Relaxed surfaces of Sc5Zr11B30HgBi (P3m1)

Miller indices refer to the conventional cell with roughly a = 3.2 Å, c = 61.1 Å. A slab's termination, or an adsorbate's site, needn't be the most stable one. Unless it was free, the lattice is the bulk crystal's, which may come from another functional.

A (10-15) slab (120 B, 4 Bi, 4 Hg, 20 Sc and 44 Zr atoms), relaxed in r2SCAN with the first 121 atoms held:
192
Lattice="3.1722 0 0 1.5861 62.5656 0 0 0 30.4065" pbc="T T F"
B 3.172 16.447 11.732
B 1.586 12.776 11.844
Zr 3.172 59.012 11.924
Zr 1.586 21.846 12.008
B 3.172 42.661 11.999
B 1.586 5.483 12.08
B 1.586 38.997 12.113
B 3.172 1.814 12.193
Sc 1.586 48.042 12.271
Sc 3.172 10.863 12.352
B 1.586 57.087 12.429
B 3.172 19.908 12.51
B 3.172 53.424 12.544
B 1.586 16.246 12.625
Zr 3.172 37.061 12.616
Sc 3.172 62.469 12.702
Sc 1.586 25.207 12.764
B 3.172 46.131 12.78
B 1.586 8.95 12.86
B 1.586 42.459 12.892
B 3.172 5.282 12.974
Zr 1.586 51.498 13.049
Zr 3.172 14.32 13.13
B 1.586 35.119 13.118
B 1.586 60.554 13.21
B 3.172 23.389 13.294
B 3.172 56.886 13.323
B 1.586 19.708 13.404
Zr 3.172 40.531 13.397
Zr 1.586 3.36 13.48
B 1.586 12.374 13.631
B 3.172 49.555 13.55
B 1.586 45.929 13.673
B 3.172 8.748 13.754
Zr 1.586 54.954 13.827
Zr 3.172 17.771 13.907
B 1.586 38.597 13.9
B 3.172 1.412 13.98
B 3.172 34.904 14.008
B 3.172 60.353 14.103
B 1.586 23.197 14.189
Hg 3.172 27.363 14.188
Zr 3.172 43.984 14.174
Zr 1.586 6.801 14.254
B 3.172 53.022 14.331
B 1.586 15.844 14.412
B 1.586 49.354 14.444
B 3.172 12.173 14.524
Sc 1.586 33.092 14.539
Zr 1.586 58.409 14.604
Zr 3.172 21.243 14.688
B 1.586 42.058 14.679
B 3.172 4.88 14.76
B 3.172 38.394 14.793
B 1.586 1.211 14.874
Bi 3.172 30.375 14.866
Sc 1.586 10.26 15.032
Sc 3.172 47.439 14.951
B 3.172 56.484 15.11
B 1.586 19.304 15.191
B 1.586 52.821 15.224
B 3.172 15.643 15.305
Zr 1.586 36.458 15.296
Sc 3.172 24.604 15.445
Sc 1.586 61.866 15.382
B 3.172 8.347 15.541
B 1.586 45.528 15.46
B 3.172 41.856 15.572
B 1.586 4.679 15.654
Zr 3.172 50.895 15.729
Zr 1.586 13.717 15.811
B 3.172 34.516 15.798
B 3.172 59.951 15.89
B 1.586 22.786 15.974
B 1.586 56.283 16.003
B 3.172 19.104 16.084
Zr 1.586 39.928 16.077
Zr 3.172 2.757 16.16
B 1.586 48.952 16.231
B 3.172 11.771 16.311
B 1.586 8.145 16.434
B 3.172 45.326 16.353
Zr 3.172 54.351 16.507
Zr 1.586 17.168 16.587
B 3.172 37.994 16.581
B 1.586 0.809 16.66
B 1.586 34.301 16.688
B 1.586 59.75 16.783
Zr 3.172 6.198 16.934
B 3.172 22.594 16.869
Hg 1.586 26.76 16.868
Zr 1.586 43.381 16.854
B 1.586 52.419 17.011
B 3.172 15.241 17.092
B 3.172 48.751 17.124
B 1.586 11.57 17.205
Sc 3.172 32.489 17.219
Zr 3.172 57.806 17.284
B 1.586 4.277 17.441
Zr 1.586 20.64 17.368
B 3.172 41.455 17.359
Bi 1.586 29.771 17.546
B 1.586 37.791 17.474
B 3.172 0.608 17.554
Sc 1.586 46.836 17.632
Sc 3.172 9.657 17.713
B 1.586 55.88 17.79
B 3.172 18.701 17.871
B 3.172 52.218 17.904
B 1.586 15.04 17.986
Zr 3.172 35.854 17.976
Sc 1.586 24.001 18.125
B 3.172 44.924 18.14
Sc 3.172 61.262 18.062
B 3.172 4.076 18.334
B 1.586 41.253 18.252
Zr 1.586 50.292 18.409
Zr 3.172 13.114 18.491
B 1.586 33.912 18.478
B 3.172 22.183 18.654
B 3.172 55.68 18.683
B 1.586 10.047 7.884
B 1.586 61.654 8.234
B 3.172 9.94 8.333
B 3.172 61.549 8.679
Zr 1.586 7.891 8.922
Zr 1.586 59.484 9.248
B 3.172 6.155 9.531
B 1.586 43.107 9.628
Sc 1.586 11.505 9.733
B 3.172 57.752 9.853
Sc 3.172 0.558 10.081
B 3.172 42.981 10.112
B 3.172 9.537 10.183
B 1.586 20.398 10.161
B 1.586 5.858 10.261
B 1.586 46.647 10.423
Zr 1.586 14.891 10.549
B 3.172 61.145 10.525
B 1.586 57.446 10.595
B 3.172 20.252 10.651
Zr 1.586 40.993 10.732
Zr 3.172 3.98 10.837
B 1.586 23.907 10.929
B 3.172 46.558 10.92
B 3.172 13.002 10.996
B 1.586 9.33 11.062
Zr 3.172 55.518 11.16
B 1.586 2.023 11.35
Zr 1.586 18.32 11.257
B 3.172 23.817 11.438
B 3.172 39.268 11.353
B 1.586 60.934 11.402
Zr 1.586 44.559 11.481
Zr 3.172 7.409 11.617
B 1.586 53.736 11.766
B 1.586 18.539 18.744
Zr 3.172 39.273 18.749
Zr 1.586 2.298 18.844
B 3.172 48.372 18.932
B 1.586 44.696 18.989
B 1.586 11.129 19.065
Zr 3.172 16.627 19.238
Zr 1.586 53.81 19.187
B 1.586 37.379 19.332
B 3.172 0.249 19.426
B 3.172 33.691 19.367
Zr 3.172 42.8 19.435
B 1.586 21.986 19.529
B 3.172 11.046 19.568
Hg 3.172 26.128 19.606
B 3.172 51.863 19.733
B 1.586 48.162 19.811
B 1.586 0.154 19.886
B 1.586 14.693 19.851
Sc 1.586 31.802 19.884
Zr 3.172 20.064 19.954
B 3.172 37.051 20.074
B 3.172 14.552 20.342
Sc 3.172 46.19 20.256
B 1.586 51.559 20.474
Bi 3.172 29.077 20.678
Zr 1.586 35.254 20.661
Sc 3.172 23.366 20.807
B 3.172 33.285 21.14
Zr 3.172 49.827 21.083
B 1.586 47.761 21.657
B 1.586 33.001 21.874
B 3.172 47.655 22.1
Hg 1.586 25.498 22.464
Sc 3.172 31.575 22.847
Bi 1.586 28.95 23.766

A (01-11) slab (120 B, 4 Bi, 4 Hg, 20 Sc and 44 Zr atoms), relaxed in r2SCAN with the first 87 atoms held:
192
Lattice="3.1722 0 0 -1.5861 61.1009 0 0 0 28.3786" pbc="T T F"
B 1.586 7.261 11.796
Sc 0 26.676 11.839
B 1.586 47.113 11.836
B 1.586 3.711 11.956
Zr 0 23.234 11.994
B 1.586 43.56 11.996
B 1.586 0.205 12.114
Zr 0 19.679 12.154
B 1.586 40.017 12.155
Zr 0 16.146 12.313
B 1.586 36.455 12.316
B 0 57.755 12.274
B 0 54.211 12.433
Sc 0 12.606 12.472
Bi 1.586 32.214 12.507
Zr 0 9.064 12.632
Hg 1.586 29.131 12.645
B 0 50.661 12.593
Zr 0 5.54 12.79
B 1.586 25.061 12.828
B 0 47.154 12.751
Sc 0 2.001 12.95
B 0 43.6 12.911
B 1.586 21.497 12.989
B 1.586 17.953 13.148
B 0 40.056 13.07
Zr 1.586 59.562 13.109
B 0 36.482 13.231
B 1.586 14.4 13.308
Zr 1.586 56.025 13.268
Zr 1.586 52.486 13.427
B 1.586 10.893 13.466
B 1.586 7.344 13.626
Sc 1.586 48.947 13.587
B 0 25.112 13.743
Zr 1.586 45.409 13.746
B 1.586 3.793 13.786
B 1.586 0.287 13.943
B 0 21.539 13.904
Zr 1.586 41.873 13.905
B 0 17.994 14.063
Zr 1.586 38.32 14.065
B 0 57.838 14.103
B 0 14.441 14.223
Sc 1.586 34.874 14.22
B 0 54.293 14.263
B 0 10.935 14.381
B 0 50.743 14.423
B 0 7.385 14.541
Sc 1.586 26.8 14.584
B 0 47.236 14.58
B 0 3.834 14.7
Zr 1.586 23.358 14.738
B 0 43.684 14.74
B 0 0.328 14.858
Zr 1.586 19.802 14.898
B 0 40.14 14.9
B 1.586 57.879 15.018
Zr 1.586 16.269 15.058
B 0 36.578 15.06
Sc 1.586 12.729 15.217
B 1.586 54.334 15.178
Bi 0 32.338 15.251
B 1.586 50.784 15.337
Zr 1.586 9.187 15.376
Hg 0 29.255 15.39
Zr 1.586 5.664 15.535
B 1.586 47.277 15.495
B 0 25.185 15.573
Sc 1.586 2.124 15.694
B 0 21.62 15.733
B 1.586 43.724 15.655
B 1.586 40.179 15.815
B 0 18.076 15.893
Zr 0 59.685 15.853
B 1.586 36.605 15.976
Zr 0 56.148 16.013
B 0 14.523 16.053
B 0 11.017 16.211
Zr 0 52.609 16.172
Sc 0 49.07 16.331
B 0 7.467 16.37
B 0 3.917 16.53
B 1.586 25.235 16.487
Zr 0 45.533 16.49
B 1.586 21.662 16.648
Zr 0 41.997 16.65
B 1.586 21.295 7.839
B 0 21.305 8.332
B 1.586 10.746 8.358
B 1.586 7.059 8.481
B 1.586 0.111 8.827
B 0 10.775 8.842
B 0 7.064 8.984
B 0 57.55 8.956
B 0 0.144 9.316
Zr 1.586 23.199 9.267
Zr 1.586 19.55 9.438
B 0 47.083 9.463
B 1.586 57.548 9.465
B 0 43.461 9.567
Zr 1.586 16.022 9.668
B 0 39.899 9.736
Sc 1.586 12.601 9.789
Zr 1.586 8.94 9.88
B 0 36.272 9.944
B 1.586 47.109 9.953
Zr 1.586 5.364 10.101
B 1.586 43.482 10.088
B 0 21.392 10.221
B 0 24.825 10.188
Sc 1.586 1.961 10.266
B 1.586 39.926 10.258
B 0 17.808 10.418
B 1.586 36.291 10.44
Zr 0 59.423 10.356
B 0 14.331 10.614
Zr 0 55.84 10.57
B 0 10.817 10.727
Zr 0 52.359 10.788
B 0 7.192 10.882
Sc 0 48.923 10.902
B 1.586 24.984 10.972
Zr 0 45.307 11.005
B 0 3.673 11.101
B 1.586 21.426 11.132
B 0 0.193 11.209
Zr 0 41.752 11.174
B 1.586 17.859 11.307
Zr 0 38.17 11.32
B 1.586 57.675 11.359
B 1.586 14.355 11.497
Sc 0 34.649 11.532
B 1.586 54.14 11.547
B 1.586 10.837 11.63
B 1.586 50.661 11.721
B 0 0.389 16.674
B 1.586 18.15 16.808
Zr 0 38.468 16.814
B 1.586 57.987 16.845
B 1.586 14.532 16.958
Sc 0 35.008 17.038
B 1.586 54.449 17.032
B 1.586 11.017 17.084
B 1.586 50.839 17.172
B 1.586 7.539 17.259
Sc 0 26.977 17.301
B 1.586 47.318 17.312
B 1.586 3.95 17.438
Zr 0 23.521 17.466
B 1.586 43.803 17.49
B 1.586 0.413 17.558
Zr 0 19.977 17.601
B 1.586 40.283 17.65
B 0 58.04 17.733
Zr 0 16.404 17.811
B 1.586 36.754 17.839
Sc 0 12.755 17.906
B 0 54.503 17.934
Zr 0 9.314 18.02
B 0 50.863 18.074
Zr 0 5.822 18.239
B 0 47.332 18.198
B 1.586 25.332 18.292
Hg 1.586 29.356 18.297
Sc 0 2.175 18.385
Bi 1.586 32.506 18.4
B 0 43.836 18.387
B 0 40.331 18.542
Zr 1.586 59.822 18.495
B 1.586 18.271 18.706
B 0 36.799 18.726
Zr 1.586 56.345 18.718
B 1.586 14.579 18.848
Zr 1.586 52.741 18.93
Sc 1.586 49.078 19.018
B 0 25.498 19.085
Zr 1.586 45.629 19.147
B 0 18.272 19.214
B 1.586 4.04 19.316
B 0 14.609 19.336
Zr 1.586 42.13 19.326
Zr 1.586 38.634 19.482
B 0 4.051 19.79
B 0 54.627 19.822
Sc 1.586 35.304 19.88
B 0 50.907 19.961
Sc 1.586 26.745 20.209
B 1.586 54.624 20.328
B 1.586 50.937 20.446
Hg 0 29.218 21.19
Bi 0 33.123 21.476

A (10-11) slab (120 B, 4 Bi, 4 Hg, 20 Sc and 44 Zr atoms), relaxed in r2SCAN with the first 91 atoms held:
192
Lattice="3.1722 0 0 1.5861 61.1009 0 0 0 28.644" pbc="T T F"
B 1.586 13.823 11.836
Sc 3.172 34.256 11.839
B 1.586 53.675 11.796
B 1.586 17.376 11.996
Zr 3.172 37.702 11.994
B 1.586 57.22 11.956
B 1.586 60.771 12.116
B 1.586 20.92 12.155
Zr 3.172 41.256 12.154
B 3.172 3.176 12.273
B 1.586 24.485 12.316
Zr 3.172 44.792 12.313
B 3.172 6.726 12.433
Hg 1.586 28.555 12.499
Sc 3.172 48.329 12.472
B 3.172 10.276 12.593
Bi 1.586 31.638 12.638
Zr 3.172 51.868 12.632
B 3.172 13.782 12.751
B 1.586 35.878 12.829
Zr 3.172 55.407 12.791
B 3.172 17.336 12.911
B 1.586 39.44 12.989
Zr 3.172 58.944 12.95
Sc 1.586 1.383 13.109
B 3.172 20.88 13.07
B 1.586 42.984 13.148
B 3.172 24.453 13.231
Zr 1.586 4.923 13.269
B 1.586 46.537 13.308
Zr 1.586 8.446 13.427
B 1.586 50.043 13.466
Sc 1.586 11.988 13.587
B 1.586 53.593 13.626
Zr 1.586 15.528 13.746
B 3.172 35.823 13.743
B 1.586 57.138 13.785
Zr 1.586 19.061 13.905
B 3.172 39.397 13.904
B 1.586 60.688 13.945
B 3.172 3.093 14.103
Zr 1.586 22.617 14.065
B 3.172 42.941 14.063
Sc 1.586 26.058 14.22
B 3.172 46.495 14.223
B 3.172 6.644 14.263
B 3.172 10.194 14.423
B 3.172 50.002 14.381
B 3.172 53.552 14.541
B 3.172 13.7 14.58
Sc 1.586 34.132 14.583
B 3.172 17.253 14.74
Zr 1.586 37.579 14.738
B 3.172 57.097 14.7
B 3.172 20.797 14.9
Zr 1.586 41.132 14.898
B 3.172 60.647 14.86
B 1.586 3.052 15.018
B 3.172 24.361 15.06
Zr 1.586 44.668 15.058
B 1.586 6.603 15.178
Hg 3.172 28.431 15.243
Sc 1.586 48.206 15.217
B 1.586 10.152 15.337
Bi 3.172 31.514 15.382
Zr 1.586 51.745 15.376
B 1.586 13.659 15.495
Zr 1.586 55.283 15.535
B 3.172 35.755 15.573
B 1.586 17.212 15.655
B 3.172 39.317 15.733
Zr 1.586 58.821 15.695
B 1.586 20.756 15.815
Sc 3.172 1.259 15.854
B 3.172 42.86 15.893
Zr 3.172 4.799 16.013
B 1.586 24.329 15.975
B 3.172 46.413 16.053
Zr 3.172 8.323 16.172
B 3.172 49.919 16.211
Sc 3.172 11.864 16.331
B 3.172 53.469 16.37
Zr 3.172 15.405 16.49
B 1.586 35.699 16.487
B 3.172 57.014 16.53
Zr 3.172 18.938 16.649
B 1.586 39.273 16.648
B 3.172 60.565 16.69
B 1.586 2.97 16.847
Zr 3.172 22.493 16.809
B 1.586 42.818 16.808
B 1.586 39.556 7.817
B 1.586 43.216 7.983
B 1.586 46.86 8.208
B 3.172 39.518 8.315
B 3.172 43.188 8.497
B 1.586 57.314 8.633
B 3.172 46.843 8.695
B 1.586 60.972 8.833
B 3.172 6.815 9.109
B 3.172 57.266 9.141
B 3.172 10.475 9.31
Zr 1.586 37.658 9.277
B 3.172 60.961 9.324
Zr 1.586 41.324 9.392
B 1.586 6.773 9.612
Zr 1.586 44.942 9.572
B 3.172 20.983 9.75
B 1.586 10.464 9.8
Sc 1.586 48.571 9.803
B 3.172 24.648 9.939
Zr 1.586 51.987 9.992
Zr 1.586 55.466 10.086
B 3.172 36.092 10.21
B 3.172 39.494 10.216
Zr 1.586 59.053 10.196
B 1.586 20.933 10.26
Sc 3.172 1.584 10.432
B 1.586 24.629 10.438
B 3.172 43.095 10.391
Zr 3.172 4.985 10.575
B 3.172 46.713 10.578
Zr 3.172 8.557 10.676
B 3.172 50.217 10.778
Sc 3.172 12.192 10.901
B 3.172 53.686 10.909
B 1.586 35.949 10.998
B 3.172 57.223 11.038
Zr 3.172 15.637 11.103
B 1.586 39.467 11.126
Zr 3.172 19.137 11.2
B 3.172 60.84 11.213
Zr 3.172 22.735 11.302
B 1.586 43.06 11.297
B 1.586 3.213 11.418
B 1.586 6.734 11.516
Sc 3.172 26.267 11.529
B 1.586 46.653 11.48
B 1.586 10.346 11.688
B 1.586 50.16 11.66
B 1.586 46.317 16.925
B 1.586 6.538 17.008
Sc 3.172 25.936 17.028
B 1.586 10.034 17.146
B 1.586 49.842 17.113
B 1.586 13.552 17.328
Sc 3.172 33.937 17.337
B 1.586 53.465 17.288
B 1.586 57.006 17.419
B 1.586 17.159 17.512
Zr 3.172 37.418 17.47
B 1.586 20.701 17.645
Zr 3.172 41.018 17.563
B 1.586 60.492 17.564
Zr 3.172 44.533 17.713
B 3.172 2.923 17.756
B 1.586 24.221 17.83
B 3.172 6.516 17.898
Sc 3.172 47.988 17.9
B 3.172 9.982 18.029
Hg 1.586 28.297 18.078
Zr 3.172 51.63 18.132
B 3.172 13.495 18.229
Zr 3.172 55.223 18.24
B 1.586 35.617 18.291
Zr 3.172 58.716 18.335
B 3.172 17.132 18.416
Sc 1.586 1.075 18.546
B 3.172 20.675 18.531
Bi 1.586 31.401 18.6
Zr 1.586 4.719 18.718
B 3.172 24.176 18.722
Zr 1.586 8.21 18.818
Sc 1.586 11.637 19.004
B 1.586 49.719 18.999
B 3.172 35.489 19.077
Zr 1.586 15.293 19.25
B 1.586 53.422 19.186
Zr 1.586 18.89 19.363
Zr 1.586 22.372 19.471
B 3.172 49.707 19.488
B 3.172 2.85 19.635
Sc 1.586 25.756 19.747
B 3.172 53.374 19.693
B 1.586 2.821 20.109
B 3.172 13.371 20.111
B 3.172 17.086 20.309
Sc 1.586 34.268 20.3
B 1.586 13.357 20.597
B 1.586 17.038 20.814
Hg 3.172 28.121 21.003
Bi 3.172 31.865 21.662

A (10-13) slab (120 B, 4 Bi, 4 Hg, 20 Sc and 44 Zr atoms), relaxed in r2SCAN with the first 124 atoms held:
192
Lattice="3.1722 0 0 1.5861 61.593 0 0 0 30.6421" pbc="T T F"
B 1.586 19.692 11.724
Zr 3.172 54.474 11.8
Zr 3.172 14.301 11.92
B 3.172 41.945 11.957
B 1.586 49.071 11.995
B 3.172 1.761 12.075
B 1.586 8.928 12.119
B 1.586 23.236 12.203
Zr 1.586 36.543 12.151
Zr 3.172 57.983 12.274
Zr 3.172 17.806 12.394
B 3.172 45.47 12.433
B 1.586 52.593 12.47
B 3.172 5.284 12.551
B 1.586 12.406 12.588
Zr 1.586 40.068 12.627
Sc 3.172 61.495 12.748
B 3.172 34.652 12.82
Zr 3.172 21.333 12.87
B 3.172 48.949 12.902
B 1.586 56.109 12.945
B 3.172 8.805 13.026
B 1.586 15.931 13.064
Zr 1.586 43.576 13.101
Zr 1.586 3.413 13.222
Sc 3.172 24.747 13.331
B 3.172 38.186 13.297
B 3.172 52.47 13.378
B 1.586 59.631 13.421
B 3.172 12.283 13.496
B 1.586 19.446 13.539
Sc 1.586 47.085 13.575
Zr 1.586 6.908 13.694
B 1.586 34.515 13.726
B 3.172 41.701 13.772
B 3.172 1.516 13.89
B 3.172 55.987 13.853
B 3.172 15.808 13.972
B 1.586 22.982 14.016
Zr 1.586 50.596 14.049
Sc 1.586 10.422 14.169
B 1.586 38.061 14.204
B 3.172 45.225 14.248
B 3.172 59.509 14.328
B 3.172 5.038 14.366
B 3.172 19.324 14.447
Sc 3.172 32.757 14.412
Zr 1.586 54.107 14.523
Zr 1.586 13.934 14.643
Hg 1.586 27.019 14.562
B 1.586 41.577 14.679
B 3.172 48.704 14.717
B 1.586 1.394 14.798
B 3.172 8.56 14.841
B 3.172 22.869 14.925
Zr 3.172 36.175 14.874
Bi 1.586 30.078 14.975
Zr 1.586 57.615 14.997
Zr 1.586 17.439 15.116
B 1.586 45.102 15.155
B 3.172 52.225 15.193
B 1.586 4.916 15.273
B 3.172 12.038 15.311
Zr 3.172 39.701 15.35
B 1.586 34.284 15.543
Sc 1.586 61.127 15.471
Zr 1.586 20.966 15.592
B 1.586 48.581 15.625
B 1.586 8.437 15.749
B 3.172 55.742 15.668
B 3.172 15.563 15.787
Zr 3.172 43.209 15.823
Zr 3.172 3.045 15.945
B 1.586 37.818 16.02
Sc 1.586 24.38 16.053
B 1.586 52.103 16.1
B 3.172 59.264 16.143
B 1.586 11.916 16.218
B 3.172 19.078 16.261
Sc 3.172 46.718 16.297
Zr 3.172 6.541 16.417
B 3.172 34.148 16.448
B 1.586 41.333 16.494
B 1.586 1.149 16.613
B 1.586 55.619 16.575
B 1.586 15.441 16.694
B 3.172 22.615 16.739
Zr 3.172 50.228 16.771
Sc 3.172 10.054 16.891
B 3.172 37.693 16.927
B 1.586 44.858 16.97
B 1.586 4.671 17.088
Sc 1.586 32.389 17.135
B 1.586 59.141 17.051
B 1.586 18.957 17.169
Zr 3.172 53.739 17.245
Hg 3.172 26.652 17.284
Zr 3.172 13.566 17.365
B 3.172 41.21 17.402
B 1.586 48.336 17.44
B 3.172 1.026 17.52
B 1.586 8.192 17.564
B 1.586 22.501 17.648
Zr 1.586 35.808 17.596
Bi 3.172 29.711 17.697
Zr 3.172 57.248 17.719
Zr 3.172 17.071 17.839
B 3.172 44.735 17.878
B 1.586 51.858 17.915
B 3.172 4.548 17.996
B 1.586 11.671 18.033
Zr 1.586 39.333 18.072
Sc 3.172 60.759 18.193
Zr 3.172 20.598 18.315
B 3.172 33.917 18.265
B 3.172 48.214 18.347
B 3.172 8.07 18.471
B 1.586 15.195 18.509
Zr 1.586 42.841 18.546
Zr 1.586 2.678 18.667
B 3.172 37.45 18.742
Sc 3.172 24.012 18.776
B 3.172 51.735 18.823
B 3.172 11.548 18.941
B 1.586 56.71 7.815
B 3.172 56.623 8.302
B 1.586 60.364 8.36
B 3.172 42.309 8.652
B 3.172 60.306 8.843
B 1.586 42.225 9.139
Zr 1.586 54.684 9.09
B 3.172 5.662 9.245
B 3.172 45.959 9.185
Zr 1.586 58.321 9.539
B 1.586 5.576 9.743
B 1.586 45.9 9.668
B 3.172 9.29 9.77
Zr 3.172 40.291 9.924
B 3.172 53.012 9.862
Sc 3.172 0.343 10.095
B 3.172 56.408 10.191
B 1.586 9.232 10.257
Zr 3.172 43.921 10.371
Zr 3.172 3.712 10.546
B 1.586 52.795 10.619
B 1.586 38.619 10.685
B 3.172 60.028 10.707
Sc 3.172 47.541 10.916
Zr 3.172 7.256 10.961
B 1.586 42.017 11.034
B 1.586 56.308 11.097
B 1.586 1.873 11.227
B 3.172 19.778 11.166
B 3.172 38.397 11.444
Zr 3.172 50.985 11.354
Sc 3.172 10.86 11.51
B 1.586 45.618 11.536
B 1.586 5.37 11.637
B 3.172 23.289 11.645
B 1.586 59.892 11.603
Zr 1.586 6.197 19.042
B 1.586 18.74 18.986
Sc 1.586 46.307 18.974
B 1.586 33.783 19.169
B 3.172 0.786 19.414
B 3.172 15.116 19.424
Sc 1.586 9.618 19.548
B 1.586 22.239 19.474
B 1.586 37.204 19.548
Zr 1.586 49.992 19.482
B 1.586 0.715 19.909
B 3.172 18.639 19.869
Sc 3.172 31.954 19.862
Zr 1.586 13.226 20.102
Hg 1.586 26.265 20.077
B 3.172 47.992 20.227
Zr 3.172 35.479 20.31
B 3.172 22.125 20.354
Zr 1.586 16.782 20.525
B 1.586 47.923 20.682
B 3.172 11.246 20.802
Zr 1.586 20.254 20.948
Bi 1.586 29.312 20.898
B 1.586 33.555 20.968
B 1.586 11.189 21.287
B 3.172 14.911 21.313
Sc 1.586 23.608 21.507
B 3.172 33.346 21.726
B 1.586 14.821 21.814
Sc 1.586 32.024 22.834
Hg 3.172 25.845 22.972
Bi 3.172 29.505 23.983

A (10-12) slab (120 B, 4 Bi, 4 Hg, 20 Sc and 44 Zr atoms), relaxed in r2SCAN with the first 120 atoms held:
192
Lattice="3.1722 0 0 0 61.2859 0 0 0 30.3988" pbc="T T F"
Zr 1.586 8.051 11.704
B 1.586 49.769 11.782
B 0 60.464 11.825
B 0 20.489 11.904
Zr 0 40.885 11.902
Sc 1.586 11.582 12.022
B 0 2.673 12.14
B 1.586 53.308 12.1
B 0 24.051 12.225
Zr 0 44.41 12.219
Zr 1.586 15.112 12.34
B 1.586 35.483 12.335
B 1.586 56.842 12.418
B 0 6.213 12.458
Sc 0 47.937 12.536
Zr 1.586 18.634 12.657
B 1.586 39.034 12.654
B 1.586 60.382 12.737
B 0 9.752 12.777
Zr 0 51.465 12.854
Zr 1.586 22.179 12.976
B 1.586 42.567 12.972
B 1.586 2.591 13.052
B 0 13.248 13.092
B 0 35.386 13.245
Zr 0 54.993 13.171
Sc 1.586 25.61 13.285
B 1.586 46.109 13.291
B 1.586 6.131 13.37
B 0 16.79 13.41
Zr 0 58.52 13.489
B 0 38.95 13.566
B 1.586 49.604 13.606
B 1.586 9.67 13.689
B 0 20.323 13.728
Sc 0 0.763 13.807
B 0 42.483 13.884
B 1.586 53.144 13.924
B 1.586 13.166 14.004
B 0 23.877 14.048
Sc 1.586 33.66 14.009
Zr 0 4.292 14.124
B 0 46.026 14.203
B 1.586 56.678 14.243
B 1.586 16.709 14.323
Zr 1.586 37.096 14.319
Zr 0 7.805 14.44
Hg 0 27.935 14.414
B 0 49.522 14.518
B 1.586 20.242 14.641
Zr 1.586 40.639 14.638
B 1.586 60.218 14.561
Bi 0 31.009 14.69
Sc 0 11.336 14.758
B 0 53.062 14.836
B 1.586 2.427 14.876
B 1.586 23.804 14.961
Zr 1.586 44.164 14.955
Zr 0 14.865 15.076
B 0 35.236 15.071
B 1.586 5.967 15.194
B 0 56.596 15.155
Sc 1.586 47.691 15.272
Zr 0 18.388 15.393
B 0 38.787 15.39
B 1.586 9.506 15.513
B 0 60.136 15.473
Zr 1.586 51.219 15.59
Zr 0 21.933 15.712
B 0 42.32 15.708
B 0 2.345 15.788
B 1.586 13.002 15.828
Zr 1.586 54.747 15.908
Sc 0 25.364 16.021
B 1.586 35.14 15.982
B 0 45.862 16.027
B 0 5.885 16.107
B 1.586 16.544 16.147
Zr 1.586 58.274 16.225
B 1.586 38.703 16.302
B 0 49.358 16.342
B 0 9.424 16.425
Sc 1.586 0.517 16.543
B 1.586 20.077 16.465
B 1.586 42.237 16.62
B 0 12.92 16.74
Sc 0 33.414 16.746
B 0 52.897 16.661
B 1.586 23.631 16.785
Zr 1.586 4.046 16.86
B 1.586 45.78 16.939
B 0 56.431 16.979
B 0 16.462 17.059
Hg 1.586 27.688 17.15
Zr 0 36.849 17.055
Zr 1.586 7.559 17.177
B 1.586 49.276 17.254
B 0 59.971 17.297
B 0 19.996 17.377
Bi 1.586 30.763 17.426
Zr 0 40.392 17.374
Sc 1.586 11.09 17.494
B 0 2.181 17.612
B 1.586 52.815 17.573
B 0 23.558 17.697
Zr 0 43.918 17.691
Zr 1.586 14.619 17.812
B 1.586 34.99 17.807
B 0 5.721 17.931
B 1.586 56.35 17.891
Sc 0 47.444 18.009
Zr 1.586 18.142 18.129
B 1.586 38.541 18.127
B 0 9.26 18.249
B 1.586 59.889 18.209
Zr 0 50.973 18.326
Zr 1.586 21.686 18.448
B 1.586 2.099 18.524
B 0 12.755 18.564
Zr 0 54.501 18.644
B 1.586 42.929 7.83
B 1.586 46.62 8.206
B 0 42.864 8.315
B 0 46.581 8.69
B 1.586 57.077 9.1
Zr 1.586 40.952 9.189
Zr 1.586 44.629 9.472
B 1.586 60.719 9.461
B 0 57.007 9.606
Sc 1.586 48.273 9.864
B 0 60.684 9.949
B 0 39.323 10.036
B 1.586 6.384 10.055
B 0 42.744 10.207
Zr 1.586 51.694 10.221
B 1.586 9.964 10.368
Zr 1.586 55.169 10.472
B 0 6.314 10.557
B 0 46.386 10.561
Zr 1.586 58.743 10.74
B 1.586 39.138 10.807
B 0 9.944 10.877
B 0 49.885 10.917
Sc 1.586 1.075 11.134
B 1.586 42.683 11.115
B 0 53.355 11.213
B 1.586 20.549 11.343
Zr 1.586 4.485 11.435
B 1.586 46.29 11.46
B 0 56.881 11.5
Zr 0 37.256 11.588
B 1.586 24.078 11.665
B 0 34.896 18.716
B 1.586 5.674 18.821
Sc 1.586 25.117 18.82
B 0 16.328 18.911
B 0 38.33 18.943
Zr 0 58.046 18.861
B 1.586 9.143 19.115
Sc 0 0.22 19.23
B 0 19.858 19.202
B 1.586 49.081 19.154
B 1.586 12.643 19.463
B 0 23.367 19.545
Sc 1.586 33.1 19.49
B 1.586 52.687 19.48
Zr 0 3.845 19.561
B 0 49.063 19.663
Zr 0 7.332 19.813
B 1.586 16.262 19.813
Zr 1.586 36.642 19.779
Hg 0 27.428 19.976
B 0 52.599 19.995
B 1.586 19.795 20.086
Sc 0 10.758 20.162
B 1.586 1.943 20.399
B 1.586 23.284 20.433
B 0 34.749 20.523
Zr 0 14.393 20.562
Bi 0 30.507 20.651
Zr 0 17.976 20.836
B 0 1.893 20.873
Zr 0 21.446 21.101
B 1.586 12.439 21.34
B 1.586 34.576 21.289
Sc 0 24.813 21.53
B 1.586 16.134 21.705
B 0 12.405 21.827
B 0 16.063 22.206
Sc 0 33.308 22.458
Hg 1.586 27.113 22.893
Bi 1.586 30.847 23.724
